Relaxed structures from a DFT study of gaseous GeCl(OH)3; name: chlorotrihydroxygermane

They can include metastable forms and fragments. An ion may have rearranged or come apart. Learned potentials proposed many of the starting structures.

The neutral form of GeCl(OH)3 (1 Cl, 1 Ge, 3 H and 3 O atoms, singlet), relaxed in ωB97X-D3(BJ):
8
pbc="F F F"
Ge 0.041 0.006 -0.007
Cl 2.076 0.335 -0.586
O -0.008 -0.983 1.433
H 0.518 -0.63 2.157
O -0.733 1.538 0.321
H -0.703 2.149 -0.421
O -0.813 -0.806 -1.298
H -0.378 -1.609 -1.599

The cation of GeCl(OH)3 (1 Cl, 1 Ge, 3 H and 3 O atoms, charge +1, doublet), relaxed in ωB97X-D3(BJ):
8
pbc="F F F"
Ge 0.08 0.099 0.155
Cl 2.017 0.023 -0.826
O -0.081 -1.085 1.372
H -0.498 -0.813 2.201
O -0.615 1.631 0.433
H -0.522 2.314 -0.245
O -0.237 -0.6 -1.505
H -0.146 -1.57 -1.584

The anion of GeCl(OH)3 (1 Cl, 1 Ge, 3 H and 3 O atoms, charge -1, doublet), relaxed in ωB97X-D3(BJ):
8
pbc="F F F"
Ge 0.188 0.477 0.093
Cl 2.367 -0.914 -0.417
O 0.052 -0.418 1.654
H 0.827 -0.991 1.677
O -1.175 1.689 0.322
H -1.703 1.643 -0.482
O -0.614 -0.442 -1.254
H 0.058 -1.044 -1.593
